Relaxed structures from a DFT study of the gas-phase protolysis Ru(C2H5)Cp(CO)2 + HCl → Ru(C2H5)Cl(CO)2 + CpH

They can include metastable forms and fragments. Learned potentials proposed many of the starting structures.

The products' complex (9 C, 1 Cl, 11 H, 2 O and 1 Ru atoms, singlet), relaxed in ωB97X-D3(BJ):
24
pbc="F F F"
Ru -0.008 0.163 -0.853
C 1.072 1.355 -2.135
H 1.162 1.025 -3.177
H 0.801 2.413 -2.058
C 2.189 0.928 -1.233
H 1.833 0.187 -0.392
H 2.595 1.735 -0.608
H 2.982 0.34 -1.716
C -1.271 -1.278 0.697
H -1.712 -1.975 -0.018
C -2.054 -0.521 1.687
H -3.128 -0.341 1.615
C -1.223 -0.057 2.638
H -1.501 0.588 3.474
C 0.186 -0.503 2.371
H 0.525 -1.22 3.143
C 0.07 -1.234 1.05
H 0.81 -1.97 0.726
C -1.722 0.554 -1.487
O -2.757 0.836 -1.878
C 0.173 -1.294 -2.006
O 0.28 -2.173 -2.733
Cl -0.195 2.102 0.523
H 0.892 0.341 2.369
